Relaxed point defects in KLiSiAs2 (Fddd)

Each is one defect in a periodic cell, named by the atoms that it adds and removes. Nearby atoms may have rearranged, and its site needn't be the most stable one. Unless it was free, the lattice is the bulk crystal's, which may come from another functional.

As in place of one K atom (As33K15Li16Si16, charge -1, atomic moments summing to 0.5 μB), loosely relaxed in r2SCAN:
80
Lattice="8.3328 8.3134 0 4.1664 -12.4701 0 0 -4.1567 -13.976" pbc="T T T"
Si 7.299 -13.49 -13.973
Li 1.057 -7.251 -13.959
Si 5.232 1.044 -13.972
Li 3.158 -5.168 -13.857
Si 1.056 -3.096 -13.885
Li 5.218 -3.12 -13.95
As 5.384 -13.599 -12.593
As 9.542 -9.497 -12.59
As 5.053 -9.207 -12.623
As 5.449 -5.38 -12.609
As 9.215 -5.021 -12.593
As 9.562 -1.189 -12.602
As 5.062 -0.863 -12.601
As 0.89 -5.044 -12.496
K 3.221 -7.142 -10.578
K 11.444 -7.14 -10.575
K 3.091 -11.387 -10.466
K 7.312 -7.376 -10.516
K 6.971 -3.152 -10.474
K 7.292 1.026 -10.528
K 7.27 -11.777 -10.366
As 2.191 -3.869 -10.277
As 4.968 -13.674 -8.371
As 9.174 -9.498 -8.375
As 5.06 -5.393 -8.369
As 1.242 -5.011 -8.435
As 9.198 -1.226 -8.398
As 5.412 -0.858 -8.351
As 5.387 -9.217 -8.347
As 9.536 -5.041 -8.328
Li 3.122 -1.074 -7.051
Li 9.417 0.993 -7.052
Li 3.133 -9.371 -7.003
Si 5.212 -7.291 -6.959
Si 3.185 -5.206 -6.973
Li 7.276 -5.198 -6.953
Si 1.009 -3.065 -6.956
Li 5.195 -3.111 -7.019
Si 9.367 -3.115 -6.968
Si 7.313 -1.012 -6.978
Si 5.235 1.06 -6.989
Li 7.249 3.179 -7.048
Li 5.196 -11.46 -6.943
Si 7.287 -9.363 -6.947
Li 9.352 -7.264 -6.941
Si 11.441 -5.191 -6.914
As 3.273 -7.138 -5.591
As 2.95 -3.275 -5.602
As 7.447 -2.935 -5.586
As 7.193 0.96 -5.637
As 3.317 1.165 -5.592
As 7.111 -7.449 -5.543
As 11.267 -3.246 -5.55
As 7.433 5.336 -5.538
K 5.198 -5.191 -3.487
K 5.24 -1.018 -3.506
K 9.394 -1.026 -3.496
K 5.216 3.105 -3.471
K 9.355 3.125 -3.489
K 5.205 -9.362 -3.439
K 9.382 -5.185 -3.449
K 1.058 -1.044 -3.443
As 7.49 -7.423 -1.405
As 2.956 -7.094 -1.419
As 3.304 -3.227 -1.378
As 11.666 -3.243 -1.36
As 7.16 -2.986 -1.431
As 7.473 0.881 -1.398
As 7.143 5.347 -1.398
As 2.96 1.184 -1.335
Li 5.217 -7.262 -0.058
Li 3.142 -9.312 0
Si 3.134 -5.175 -0.034
Li 7.312 -5.208 0
Si 11.454 -5.185 -0.017
Si 5.249 -3.121 -0.014
Li 9.397 -3.111 -0.021
Si 7.325 -1.063 -0.041
Si 9.387 1.049 -0.001
Li 7.301 3.121 0

As in place of one Li atom (As33K16Li15Si16, charge +2), relaxed in r2SCAN:
80
Lattice="8.3328 8.3134 0 4.1664 -12.4701 0 0 -4.1567 -13.976" pbc="T T T"
Li 5.257 -11.496 -13.975
Li 3.224 -5.135 -13.958
Li 7.195 -1.1 -13.956
Li 7.293 -9.352 -13.935
Si 9.311 -11.434 -13.798
Si 5.273 -7.272 -13.797
As 0.837 -5.075 -12.652
As 9.583 -1.161 -12.651
As 5.386 -13.787 -12.616
As 9.201 -4.923 -12.616
As 9.509 -9.439 -12.521
As 5.079 -9.265 -12.518
As 5.395 -5.313 -12.509
As 5.023 -0.922 -12.507
K 7.261 -11.453 -10.371
K 3.148 -7.306 -10.353
K 7.326 -7.245 -10.373
K 3.175 -3.086 -10.353
K 7.239 -3.149 -10.357
K 7.269 1.074 -10.353
K 3.159 -11.433 -10.343
K 11.425 -7.273 -10.345
As 5.039 -13.661 -8.368
As 9.203 -9.5 -8.372
As 5.386 -9.194 -8.373
As 5.041 -5.344 -8.362
As 9.542 -5.054 -8.373
As 1.213 -5.036 -8.381
As 9.203 -1.197 -8.396
As 5.372 -0.891 -8.371
Li 5.21 -11.426 -6.983
Li 3.124 -9.352 -7.012
Si 7.293 -9.352 -6.978
Si 5.208 -7.273 -6.989
Li 9.373 -7.277 -6.967
Si 3.124 -5.198 -6.981
Li 7.293 -5.197 -6.993
Si 11.456 -5.197 -6.979
Si 1.041 -3.117 -6.989
Li 5.207 -3.116 -6.967
Si 9.376 -3.117 -7.008
Li 3.124 -1.041 -6.993
Si 7.292 -1.036 -6.994
Si 5.208 1.039 -6.998
Li 9.376 1.037 -7.001
Li 7.292 3.121 -7.001
As 7.121 -7.427 -5.594
As 3.286 -7.131 -5.61
As 2.952 -3.273 -5.593
As 11.287 -3.261 -5.615
As 7.468 -2.96 -5.61
As 7.13 0.89 -5.619
As 3.295 1.188 -5.608
As 7.461 5.348 -5.594
K 5.2 -9.361 -3.591
K 5.244 -5.195 -3.627
K 9.336 -5.197 -3.627
K 1.057 -0.982 -3.64
K 5.209 -1.035 -3.606
K 9.383 -1.03 -3.595
K 5.214 3.112 -3.603
K 9.358 3.058 -3.637
As 3.009 -7.123 -1.452
As 11.577 -3.268 -1.455
As 7.43 0.909 -1.452
As 2.989 1.173 -1.453
As 7.515 -7.454 -1.341
As 3.404 -3.285 -1.347
As 7.069 -2.935 -1.341
As 7.013 5.361 -1.349
Si 5.211 -11.439 -0.14
As 1.041 -3.119 -0.117
Si 9.375 1.046 -0.137
Li 3.126 -9.353 -0.013
Si 3.269 -5.286 -0.02
Si 11.319 -5.105 -0.023
Li 9.329 -3.051 -0.001
Si 7.266 -0.981 -0.009
Li 5.209 1.04 -0.007
Si 3.154 3.062 -0.009

As in place of one Li atom (As33K16Li15Si16, charge -2), relaxed in r2SCAN:
80
Lattice="8.3328 8.3134 0 4.1664 -12.4701 0 0 -4.1567 -13.976" pbc="T T T"
Li 5.208 -3.12 -13.963
Li 2.812 -5.634 -13.781
Li 7.607 -0.596 -13.783
As 9.401 -9.442 -12.695
As 5.185 -9.266 -12.692
As 5.371 -5.418 -12.655
As 5.05 -0.821 -12.655
As 5.384 -13.579 -12.617
As 9.203 -5.128 -12.618
As 0.54 -4.736 -12.498
As 9.88 -1.505 -12.499
As 9.372 1.035 -12.514
K 3.073 -3.244 -10.671
K 7.331 -2.993 -10.683
K 7.313 -11.383 -10.618
K 7.286 -7.322 -10.628
K 3.327 -11.554 -10.421
K 11.274 -7.153 -10.415
K 3.283 -7.471 -10.305
K 7.126 1.238 -10.308
As 5.411 -9.214 -8.375
As 5.04 -5.321 -8.376
As 9.551 -5.052 -8.359
As 1.206 -5.017 -8.391
As 9.191 -1.215 -8.411
As 5.353 -0.902 -8.357
As 5.049 -13.66 -8.35
As 9.198 -9.487 -8.347
Li 5.222 -11.436 -6.951
Li 3.12 -9.365 -7.026
Si 7.295 -9.347 -6.956
Si 5.205 -7.261 -7.021
Si 3.112 -5.185 -6.992
Li 7.289 -5.186 -7.011
Si 11.466 -5.193 -6.959
Si 1.047 -3.122 -6.978
Li 5.199 -3.118 -6.95
Si 9.373 -3.111 -7.004
Si 7.293 -1.051 -6.997
Li 3.122 -1.048 -6.962
Si 5.208 1.031 -6.989
Li 9.369 1.039 -7.023
Li 7.304 3.134 -6.97
Li 9.375 -7.261 -6.934
As 7.096 -7.419 -5.599
As 3.286 -7.13 -5.645
As 2.943 -3.285 -5.571
As 11.286 -3.256 -5.607
As 7.469 -2.961 -5.604
As 7.125 0.878 -5.611
As 3.316 1.205 -5.573
As 7.478 5.36 -5.568
K 5.254 -5.283 -3.517
K 9.311 -5.103 -3.511
K 9.37 -1.002 -3.462
K 5.208 -9.383 -3.447
K 5.159 -1.014 -3.418
K 5.283 3.093 -3.398
K 1.027 -1.117 -3.305
K 9.394 3.188 -3.307
As 7.427 -7.473 -1.52
As 3.023 -7.237 -1.511
As 3.402 -3.412 -1.483
As 11.565 -3.154 -1.511
As 7.155 -2.92 -1.519
As 7.011 5.495 -1.485
As 7.474 0.938 -1.352
As 2.943 1.139 -1.349
Li 7.292 -5.196 -0.179
Si 5.126 -11.327 -0.051
Si 7.292 -9.342 -0.056
Li 5.249 -7.303 -0.114
Si 9.319 -7.217 -0.095
Si 3.257 -5.317 -0.094
Si 11.331 -5.074 -0.093
Si 5.263 -3.178 -0.095
Li 9.335 -3.089 -0.116
Si 7.296 -1.051 -0.056
Si 9.46 0.933 -0.055
Li 3.128 -9.352 -0.003

As in place of one Li atom (As33K16Li15Si16, charge +1, atomic moments summing to 0.5 μB), loosely relaxed in r2SCAN:
80
Lattice="8.3328 8.3134 0 4.1664 -12.4701 0 0 -4.1567 -13.976" pbc="T T T"
Li 3.137 -13.481 -13.97
Li 5.237 -11.46 -13.958
Si 11.336 -9.261 -13.961
Si 7.315 -5.145 -13.959
Li 7.308 -9.336 -13.91
Si 5.356 -7.285 -13.851
Li 9.383 -7.194 -13.913
Si 9.242 -11.405 -13.792
As 0.805 -5.054 -12.66
As 9.553 -1.116 -12.738
As 5.374 -13.698 -12.586
As 9.24 -4.909 -12.572
As 9.494 -9.441 -12.482
As 5.09 -9.252 -12.511
As 5.418 -5.33 -12.535
As 4.995 -0.912 -12.528
K 3.131 -7.255 -10.465
K 3.16 -11.436 -10.397
K 7.266 -11.44 -10.401
K 7.328 -7.267 -10.414
K 11.477 -7.271 -10.416
K 7.225 -3.153 -10.391
K 3.141 -3.1 -10.428
K 7.3 1.067 -10.442
As 5.041 -13.66 -8.361
As 9.206 -9.501 -8.359
As 5.391 -9.192 -8.368
As 5.036 -5.349 -8.368
As 9.548 -5.058 -8.373
As 1.215 -5.026 -8.38
As 9.201 -1.203 -8.41
As 5.373 -0.88 -8.379
Li 5.214 -11.426 -6.97
Li 3.123 -9.351 -7.016
Si 7.296 -9.354 -6.965
Si 5.206 -7.274 -6.986
Li 9.378 -7.276 -6.952
Si 3.124 -5.195 -6.978
Li 7.292 -5.2 -6.992
Si 11.459 -5.197 -6.971
Si 1.046 -3.112 -6.98
Li 5.206 -3.114 -6.975
Si 9.379 -3.12 -7.011
Li 3.128 -1.038 -6.984
Si 7.291 -1.034 -7.001
Si 5.21 1.041 -6.989
Li 9.374 1.038 -7.009
Li 7.297 3.124 -6.989
As 7.115 -7.429 -5.582
As 3.281 -7.127 -5.609
As 2.956 -3.272 -5.585
As 11.286 -3.263 -5.608
As 7.469 -2.954 -5.615
As 7.133 0.884 -5.609
As 3.301 1.187 -5.589
As 7.472 5.357 -5.573
K 5.259 -5.229 -3.588
K 9.341 -5.158 -3.559
K 9.387 -1.031 -3.553
K 9.375 3.093 -3.564
K 5.189 -9.357 -3.532
K 5.234 -1.053 -3.542
K 1.077 -1.01 -3.534
K 5.188 3.109 -3.542
As 3.012 -7.118 -1.445
As 3.59 -3.312 -1.421
As 11.571 -3.237 -1.414
As 7.441 0.898 -1.43
As 2.94 1.182 -1.393
As 7.444 -7.417 -1.344
As 7.213 -2.929 -1.325
As 6.901 5.378 -1.341
As 9.25 4.862 -0.464
Si 3.315 -5.223 -0.075
Si 9.39 1.043 -0.119
Si 5.171 -11.424 -0.029
Li 3.148 -1.091 -0.006
Li 5.169 1.005 -0.008
Li 7.13 3.04 -0.014
Si 3.11 3.096 -0.013

K in place of one As atom (As31K17Li16Si16, charge +2), relaxed in r2SCAN:
80
Lattice="8.3328 8.3134 0 4.1664 -12.4701 0 0 -4.1567 -13.976" pbc="T T T"
Si 7.319 -5.22 -13.967
Si 9.249 -11.477 -13.904
Li 7.309 -9.358 -13.913
Si 3.086 -9.347 -13.926
Si 11.483 -9.244 -13.935
Si 5.222 -7.316 -13.933
Li 9.359 -7.314 -13.944
Li 1.036 -7.214 -13.884
Si 9.353 -3.091 -13.9
Li 7.22 -1.05 -13.858
As 5.029 -9.29 -12.562
As 5.402 -5.382 -12.575
As 9.273 -5.054 -12.573
As 0.947 -4.613 -12.624
As 4.611 -0.992 -12.624
As 9.564 -9.54 -12.533
As 9.516 -1.17 -12.517
K 5.027 -13.488 -11.835
K 3.203 -7.243 -10.467
K 7.282 -7.217 -10.426
K 7.337 -3.16 -10.432
K 7.413 0.996 -10.398
K 7.487 -11.22 -10.295
K 3.401 -3.311 -10.294
K 2.965 -11.108 -10.152
K 11.205 -7.536 -10.168
As 5.034 -13.675 -8.509
As 5.392 -9.175 -8.376
As 1.23 -5.09 -8.401
As 9.509 -5.039 -8.389
As 5.409 -0.877 -8.398
As 9.256 -9.459 -8.295
As 5.079 -5.359 -8.34
As 9.198 -1.155 -8.329
Li 5.218 -11.439 -7.061
Si 11.458 -5.182 -7.061
Si 1.065 -3.129 -7.079
Li 3.13 -1.041 -7.088
Li 3.137 -9.323 -6.972
Si 7.298 -9.348 -6.97
Si 5.228 -7.276 -6.962
Si 3.139 -5.211 -6.984
Li 7.299 -5.201 -6.957
Li 5.231 -3.111 -6.98
Si 9.37 -3.114 -6.991
Si 7.287 -1.029 -6.956
Si 5.218 1.038 -6.988
Li 9.379 -7.247 -6.923
Li 9.383 1.048 -6.93
Li 7.328 3.111 -6.949
As 2.95 -3.257 -5.659
As 11.315 -3.284 -5.658
As 3.275 1.159 -5.66
As 7.518 5.391 -5.662
As 7.131 -7.439 -5.57
As 3.312 -7.107 -5.572
As 7.472 -2.964 -5.589
As 7.113 0.888 -5.574
K 5.203 -9.426 -3.658
K 5.226 -5.144 -3.575
K 1.097 -1.082 -3.593
K 5.258 -1.143 -3.581
K 9.345 -0.984 -3.584
K 5.241 3.088 -3.586
K 9.406 -5.211 -3.55
K 9.374 3.152 -3.493
As 3.219 0.913 -1.81
As 7.416 -7.509 -1.466
As 11.7 -3.248 -1.49
As 2.92 -7.102 -1.367
As 7.138 -2.999 -1.354
As 3.28 -3.284 -1.32
As 7.46 0.895 -1.323
As 7.069 5.383 -1.239
Si 1.322 1.103 -0.424
Si 3.032 2.823 -0.425
Li 5.214 -6.985 -0.349
Li 11.128 -1.068 -0.348
Li 3.178 -1.039 -0.018
Li 5.203 0.973 -0.043

K in place of one As atom (As31K17Li16Si16, charge +1, atomic moments summing to 0.4 μB), relaxed in r2SCAN:
80
Lattice="8.3328 8.3134 0 4.1664 -12.4701 0 0 -4.1567 -13.976" pbc="T T T"
Si 3.114 -9.344 -13.955
Si 9.242 -11.478 -13.92
Li 7.284 -9.357 -13.919
Si 11.492 -9.232 -13.946
Si 5.215 -7.294 -13.921
Li 9.36 -7.278 -13.927
Li 1.042 -7.222 -13.928
Si 7.307 -5.201 -13.948
Si 9.357 -3.09 -13.938
Li 7.231 -1.044 -13.896
As 9.572 -9.539 -12.553
As 5.376 -5.338 -12.553
As 9.281 -5.044 -12.56
As 0.963 -4.662 -12.627
As 9.514 -1.154 -12.566
As 4.652 -0.985 -12.616
As 5.052 -9.297 -12.55
K 5.036 -13.626 -11.785
K 3.212 -7.251 -10.521
K 7.256 -7.227 -10.487
K 7.346 -3.152 -10.487
K 7.428 -11.183 -10.374
K 7.417 0.974 -10.446
K 2.95 -11.128 -10.256
K 3.419 -3.322 -10.326
K 11.171 -7.526 -10.198
As 5.031 -13.683 -8.482
As 5.386 -9.178 -8.376
As 1.235 -5.084 -8.402
As 9.515 -5.043 -8.377
As 5.412 -0.877 -8.404
As 9.244 -9.465 -8.316
As 5.081 -5.359 -8.341
As 9.206 -1.163 -8.335
Li 5.217 -11.439 -7.052
Si 1.067 -3.133 -7.064
Li 3.135 -1.042 -7.081
Li 3.139 -9.329 -6.972
Si 7.295 -9.349 -6.976
Si 5.228 -7.278 -6.965
Si 3.144 -5.21 -6.982
Li 7.3 -5.202 -6.955
Si 11.458 -5.188 -7.043
Li 5.234 -3.111 -6.98
Si 9.374 -3.116 -6.988
Si 7.292 -1.03 -6.964
Si 5.217 1.039 -7
Li 7.324 3.112 -6.965
Li 9.377 -7.255 -6.923
Li 9.389 1.047 -6.936
As 2.956 -3.258 -5.652
As 3.282 1.163 -5.659
As 7.515 5.379 -5.65
As 7.129 -7.443 -5.571
As 3.316 -7.108 -5.573
As 11.312 -3.287 -5.643
As 7.475 -2.96 -5.588
As 7.113 0.89 -5.587
K 5.207 -9.402 -3.608
K 5.195 -5.166 -3.496
K 9.376 -5.174 -3.505
K 5.291 -1.153 -3.537
K 1.096 -1.09 -3.546
K 9.34 -0.975 -3.527
K 5.242 3.077 -3.549
K 9.341 3.184 -3.472
As 3.246 0.899 -1.806
As 7.38 -7.53 -1.445
As 2.895 -7.066 -1.425
As 3.274 -3.269 -1.35
As 11.723 -3.194 -1.45
As 7.158 -2.99 -1.342
As 7.445 0.908 -1.345
As 7.054 5.409 -1.263
Si 1.36 1.079 -0.411
Si 3.047 2.803 -0.395
Li 11.163 -0.989 -0.286
Li 5.154 -7.062 -0.235
Li 3.194 -1.057 -0.025
Li 5.221 0.971 -0.038

Li in place of one As atom (As31K16Li17Si16, charge +1, atomic moments summing to 0.3 μB), relaxed in r2SCAN:
80
Lattice="8.3328 8.3134 0 4.1664 -12.4701 0 0 -4.1567 -13.976" pbc="T T T"
Li 9.295 -7.217 -13.96
Si 7.234 -5.143 -13.971
Li 5.14 -11.374 -13.881
Si 9.186 -11.429 -13.868
Si 3.081 -9.319 -13.924
Li 7.209 -9.3 -13.925
Si 11.425 -9.17 -13.901
Si 5.145 -7.229 -13.933
Li 11.33 -5.147 -13.925
Si 9.327 -3.08 -13.91
Li 7.211 -1.018 -13.857
Li 9.334 1.103 -13.877
As 5.308 -5.283 -12.59
As 9.142 -5.027 -12.558
As 0.921 -4.561 -12.59
As 4.604 -0.97 -12.588
As 9.488 -9.466 -12.525
As 5.005 -9.15 -12.538
As 9.497 -1.152 -12.523
Li 5.443 -14.091 -12.14
K 7.222 -7.207 -10.485
K 3.06 -11.344 -10.408
K 7.254 -11.263 -10.397
K 3.171 -7.29 -10.397
K 7.356 -3.125 -10.423
K 7.346 1.047 -10.405
K 11.175 -7.345 -10.302
K 3.441 -3.296 -10.224
As 5.079 -13.729 -8.547
As 9.247 -9.51 -8.378
As 5.409 -9.184 -8.366
As 1.275 -5.115 -8.398
As 9.533 -5.052 -8.386
As 9.262 -1.185 -8.35
As 5.458 -0.918 -8.396
As 5.123 -5.371 -8.305
Li 5.25 -11.473 -7.089
Si 11.503 -5.219 -7.089
Si 1.093 -3.151 -7.083
Li 3.162 -1.07 -7.098
Li 3.172 -9.359 -6.976
Si 7.331 -9.375 -6.994
Li 9.401 -7.29 -6.977
Si 3.171 -5.229 -6.963
Si 9.424 -3.128 -6.994
Si 7.349 -1.045 -6.965
Si 5.249 1.016 -7.024
Li 7.34 3.09 -7.012
Si 5.264 -7.297 -6.94
Li 7.346 -5.213 -6.923
Li 5.281 -3.127 -6.931
Li 9.422 1.021 -6.933
As 11.37 -3.325 -5.667
As 3.312 1.134 -5.682
As 7.527 5.349 -5.685
As 7.179 -7.473 -5.57
As 3.344 -7.129 -5.555
As 2.97 -3.273 -5.645
As 7.544 -2.958 -5.566
As 7.142 0.883 -5.6
K 5.181 -9.389 -3.635
K 9.393 -5.19 -3.55
K 1.05 -1.077 -3.567
K 5.23 -1.103 -3.589
K 5.211 3.108 -3.552
K 9.363 -0.973 -3.459
K 9.38 3.138 -3.479
K 5.187 -5.2 -3.417
As 3.143 0.996 -1.799
As 7.317 -7.467 -1.379
As 11.634 -3.153 -1.432
As 7.063 -2.925 -1.362
As 2.93 -7.104 -1.302
As 3.208 -3.246 -1.334
As 7.428 0.962 -1.349
As 7.018 5.447 -1.194
Si 5.425 -11.325 -0.397
Si 7.132 -9.594 -0.335
Li 5.16 1.035 -0.068
Li 3.114 -0.993 -0.037

Li in place of one As atom (As31K16Li17Si16, charge -1, atomic moments summing to 0.3 μB), relaxed in r2SCAN:
80
Lattice="8.3328 8.3134 0 4.1664 -12.4701 0 0 -4.1567 -13.976" pbc="T T T"
Si 9.327 -11.452 -13.963
Li 5.296 -11.376 -13.956
Si 3.148 -9.381 -13.966
Si 5.169 -7.25 -13.968
Li 11.377 -5.298 -13.912
Si 9.383 -3.158 -13.929
Li 7.276 -1.039 -13.919
Si 7.106 -13.39 -13.845
Si 5.098 -15.498 -13.732
As 9.505 -9.499 -12.614
As 5.064 -9.182 -12.576
As 5.307 -5.306 -12.616
As 9.158 -5.081 -12.562
As 9.552 -1.214 -12.593
As 0.828 -5.187 -12.531
As 5.039 -0.857 -12.522
Li 5.239 -13.558 -12.049
K 7.378 -11.24 -10.558
K 3.105 -7.251 -10.554
K 3.258 -3.298 -10.576
K 7.293 0.985 -10.59
K 11.29 -7.434 -10.527
K 7.247 -7.212 -10.547
K 7.296 -3.067 -10.545
K 3.016 -11.254 -10.364
As 5.083 -13.708 -8.625
As 9.234 -9.506 -8.355
As 5.417 -9.163 -8.397
As 5.085 -5.345 -8.359
As 1.274 -5.095 -8.42
As 9.516 -5.052 -8.431
As 9.223 -1.167 -8.359
As 5.442 -0.895 -8.376
Si 11.5 -5.203 -7.156
Li 5.249 -11.454 -7.128
Si 1.104 -3.125 -7.122
Li 3.144 -1.056 -7.114
Si 7.31 -9.359 -6.982
Li 3.166 -9.335 -6.998
Si 5.247 -7.27 -6.978
Li 9.4 -7.271 -6.973
Si 3.159 -5.199 -6.98
Li 7.322 -5.207 -6.964
Li 5.254 -3.116 -6.953
Si 9.406 -3.13 -7.025
Si 7.326 -1.033 -6.95
Si 5.233 1.025 -6.996
Li 7.338 3.114 -7.01
Li 9.407 1.042 -6.941
As 11.364 -3.316 -5.719
As 3.283 1.148 -5.653
As 7.557 5.404 -5.718
As 7.145 -7.455 -5.573
As 3.341 -7.103 -5.574
As 2.957 -3.25 -5.647
As 7.536 -2.965 -5.579
As 7.128 0.892 -5.572
K 9.425 -5.186 -3.456
K 5.181 -9.329 -3.376
K 5.271 -5.221 -3.403
K 9.38 -1.062 -3.385
K 1.044 -1.002 -3.421
K 5.159 -1 -3.434
K 9.389 3.13 -3.428
K 5.114 3.046 -3.35
As 7.47 -7.35 -1.441
As 3.26 -3.301 -1.391
As 11.572 -3.307 -1.38
As 7.075 -2.922 -1.399
As 7.462 0.918 -1.359
As 7.099 5.31 -1.377
As 3.003 -7.194 -1.31
As 2.829 1.268 -1.267
Li 7.291 -5.161 -0.036
Li 9.329 -3.136 -0.042
Li 3.021 -1.014 -0.004
Si 7.247 -1.014 -0.005
Li 5.115 1.123 0
Li 9.349 5.149 -0.017
Si 7.291 7.25 -0.003

One interstitial Li atom (As72K36Li37Si36, charge +1), relaxed in r2SCAN:
181
Lattice="12.4992 12.4701 0 12.4992 -12.4701 0 0 12.4701 -13.976" pbc="T T T"
Li 7.29 7.261 -13.967
Li 15.621 7.284 -13.969
Si 21.872 9.359 -13.965
Si 15.575 11.469 -13.951
Si 17.707 13.507 -13.951
Si 19.834 15.547 -13.95
Si 13.537 17.655 -13.965
Li 11.455 19.743 -13.965
Li 17.686 9.384 -13.916
Li 19.785 11.452 -13.888
Li 15.626 15.562 -13.884
Li 17.725 17.63 -13.912
As 13.722 2.956 -12.606
As 9.272 3.262 -12.606
As 9.549 7.113 -12.6
As 17.868 7.12 -12.58
As 5.042 7.425 -12.578
As 13.364 7.432 -12.6
As 5.372 11.262 -12.602
As 13.64 11.285 -12.606
As 22.088 11.287 -12.596
As 0.899 11.566 -12.627
As 9.188 11.589 -12.605
As 9.509 15.45 -12.63
As 13.32 15.728 -12.596
As 5.04 15.752 -12.602
As 13.714 19.577 -12.589
As 9.196 19.908 -12.588
As 17.471 11.646 -12.491
As 17.941 15.366 -12.487
K 11.708 1.043 -10.481
K 15.678 1.04 -10.487
K 7.322 5.209 -10.513
K 11.497 5.206 -10.494
K 15.633 5.197 -10.481
K 19.797 5.198 -10.491
K 11.42 9.345 -10.495
K 15.597 9.342 -10.515
K 19.812 9.331 -10.461
K 23.967 9.349 -10.492
K 3.121 9.355 -10.491
K 7.285 9.354 -10.485
K 7.235 13.512 -10.486
K 11.207 13.509 -10.487
K 14.825 13.527 -10.487
Li 17.707 13.499 -10.527
K 20.588 13.502 -10.485
K 11.447 17.673 -10.492
K 15.604 17.694 -10.46
As 4.966 2.898 -8.508
As 17.952 11.656 -8.506
As 9.284 -1.186 -8.37
As 13.724 -0.878 -8.365
As 9.607 3.263 -8.399
As 17.875 3.291 -8.372
As 0.863 7.121 -8.37
As 9.199 7.114 -8.398
As 17.551 7.13 -8.4
As 5.366 7.427 -8.401
As 13.72 7.442 -8.397
As 22.053 7.436 -8.37
As 5.042 11.265 -8.372
As 13.311 11.292 -8.401
As 9.192 15.434 -8.367
As 13.633 15.744 -8.371
As 13.42 2.986 -8.348
As 9.498 11.57 -8.349
Li 7.293 3.095 -7.118
Li 5.187 5.158 -7.072
Li 17.73 9.398 -7.07
Li 15.624 11.461 -7.118
Si 11.459 -5.191 -6.964
Si 9.399 -3.113 -6.992
Li 13.544 -3.119 -6.97
Si 7.342 -0.992 -7.035
Li 11.497 -1.028 -6.959
Si 15.638 -1.04 -6.971
Si 13.569 1.049 -6.983
Li 17.708 1.043 -6.985
Li 9.426 1.062 -6.957
Si 11.497 3.129 -6.968
Li 15.647 3.139 -6.965
Si 19.78 3.127 -6.971
Si 9.382 5.189 -7.029
Li 13.557 5.226 -6.97
Si 17.711 5.221 -6.999
Li 21.871 5.205 -6.971
Li 3.123 7.263 -7.002
Si 7.278 7.253 -7.006
Li 11.459 7.278 -7.024
Si 15.64 7.305 -7.005
Li 19.794 7.294 -7.001
Si 5.204 9.335 -6.999
Li 9.36 9.331 -6.971
Si 13.534 9.367 -7.028
Li 7.27 11.417 -6.966
Si 11.421 11.428 -6.969
Si 9.347 13.507 -6.985
Li 13.491 13.495 -6.959
Si 17.708 13.513 -7.044
Si 15.577 15.549 -7.037
Li 11.42 15.584 -6.961
Si 13.517 17.669 -6.993
As 7.435 5.297 -5.673
As 15.481 9.261 -5.672
As 11.289 -3.271 -5.575
As 15.795 -2.97 -5.597
As 7.117 0.919 -5.648
As 15.476 0.882 -5.585
As 11.662 1.217 -5.576
As 19.941 1.205 -5.586
As 2.964 4.989 -5.647
As 11.283 5.061 -5.611
As 19.621 5.056 -5.597
As 15.805 5.4 -5.595
As 24.127 5.357 -5.577
As 7.111 9.157 -5.596
As 11.634 9.496 -5.61
As 19.954 9.568 -5.645
As 11.255 13.34 -5.578
As 15.799 13.638 -5.65
K 9.367 -5.196 -3.496
K 13.549 -5.194 -3.491
K 5.216 -1.037 -3.505
K 9.384 -1.028 -3.492
K 13.535 -1.03 -3.504
K 17.707 -1.044 -3.505
K 1.034 3.109 -3.497
K 5.201 3.118 -3.504
K 9.358 3.142 -3.519
K 13.563 3.145 -3.487
K 17.708 3.125 -3.505
K 21.882 3.111 -3.501
K 5.184 7.27 -3.499
K 9.335 7.271 -3.507
K 13.583 7.281 -3.506
K 17.731 7.282 -3.498
K 9.356 11.408 -3.489
K 13.56 11.411 -3.518
As 15.791 -7.422 -1.4
As 11.287 -7.119 -1.41
As 11.624 -3.275 -1.411
As 7.118 -2.973 -1.398
As 15.46 -2.918 -1.357
As 7.441 0.878 -1.413
As 15.8 0.904 -1.37
As 24.154 0.872 -1.428
As 2.969 1.196 -1.411
As 11.255 1.204 -1.427
As 19.612 1.172 -1.37
As 19.95 4.994 -1.356
As 11.634 5.052 -1.403
As 7.11 5.383 -1.405
As 15.8 9.163 -1.405
As 11.276 9.494 -1.402
As 19.929 -3.226 -1.348
As 15.482 5.3 -1.344
Li 21.914 1.026 -0.053
Li 13.497 1.05 -0.054
Li 11.492 -9.362 -0.031
Si 9.392 -7.278 -0.003
Li 13.544 -7.272 -0.022
Si 17.703 -7.261 -0.002
Si 11.456 -5.197 -0.026
Si 19.774 -5.177 -0.003
Si 5.208 -3.136 -0.001
Li 9.368 -3.123 -0.023
Si 13.52 -3.117 -0.003
Li 3.137 -1.056 -0.026
Si 7.276 -1.043 -0.026
Li 11.42 -1.032 -0.03
Si 1.06 1.031 -0.015
Li 5.205 1.037 -0.016
Si 9.35 1.042 -0.016
Si 3.134 3.118 -0.025
Li 7.272 3.13 -0.028
Si 11.425 3.121 -0.042
Li 9.362 5.217 -0.035
Si 15.634 7.253 -0.002
Li 13.547 9.329 -0.034
Si 11.483 11.425 -0.041
